Relaxed crystal structures

Ca4Hf3O10 (Pbca), relaxed in HSE06:
{"group": "Pbca", "cell": {"a": 5.595, "b": 5.752, "c": 27.791}, "sites": [["Hf", "4a", 0, 0, 0], ["Hf", "8c", -0.0009, -0.0015, 0.1439], ["Ca", "8c", 0.489, 0.0486, 0.0712], ["Ca", "8c", 0.4916, 0.9452, 0.2092], ["O", "8c", 0.2, 0.2979, 0.0156], ["O", "8c", 0.8969, 0.9614, 0.0715], ["O", "8c", 0.197, 0.3023, 0.1285], ["O", "8c", 0.8013, 0.7023, 0.1587], ["O", "8c", 0.0959, 0.0419, 0.2147]]}

Ca4Ti3O10 (P21/c), relaxed in HSE06:
{"group": "P2_1/c", "cell": {"a": 13.791, "b": 5.389, "c": 5.438, "beta": 101.89}, "sites": [["Ti", "2a", 0, 0, 0], ["Ti", "4e", 0.2841, 0.0001, 0.1417], ["Ca", "4e", 0.1389, 0.4951, 0.1093], ["Ca", "4e", 0.4093, 0.4909, 0.1781], ["O", "4e", 0.021, 0.2108, 0.3], ["O", "4e", 0.1406, 0.9289, 0.0567], ["O", "4e", 0.2622, 0.2126, 0.4274], ["O", "4e", 0.3015, 0.7871, 0.8727], ["O", "4e", 0.4236, 0.0625, 0.238]]}

Ca4Ti3O10 (Pmc21), relaxed in HSE06:
{"group": "Pmc2_1", "cell": {"a": 26.954, "b": 5.385, "c": 5.444}, "sites": [["Ca", "2a", 0, 0.2466, 0.037], ["Ca", "4c", 0.1348, 0.2418, 0.9628], ["Ca", "4c", 0.2246, 0.7421, 0.9638], ["Ca", "4c", 0.3604, 0.7439, 0.0424], ["Ca", "2b", 0.5, 0.7553, 0.9684], ["Ti", "4c", 0.0716, 0.7504, 0.9944], ["Ti", "4c", 0.2873, 0.2506, 0.9949], ["Ti", "4c", 0.4293, 0.2486, 1.0095], ["O", "2a", 0, 0.6807, 0.9875], ["O", "4c", 0.0608, 0.9618, 0.2938], ["O", "4c", 0.0804, 0.5394, 0.7158], ["O", "4c", 0.1416, 0.8126, 0.0222], ["O", "4c", 0.2175, 0.3135, 0.0232], ["O", "4c", 0.2784, 0.0384, 0.7184], ["O", "4c", 0.2985, 0.4623, 0.2954], ["O", "4c", 0.3592, 0.1778, 0.9868], ["O", "4c", 0.4188, 0.4613, 0.2905], ["O", "4c", 0.4401, 0.0387, 0.7136], ["O", "2b", 0.5, 0.3226, 0.0211]]}
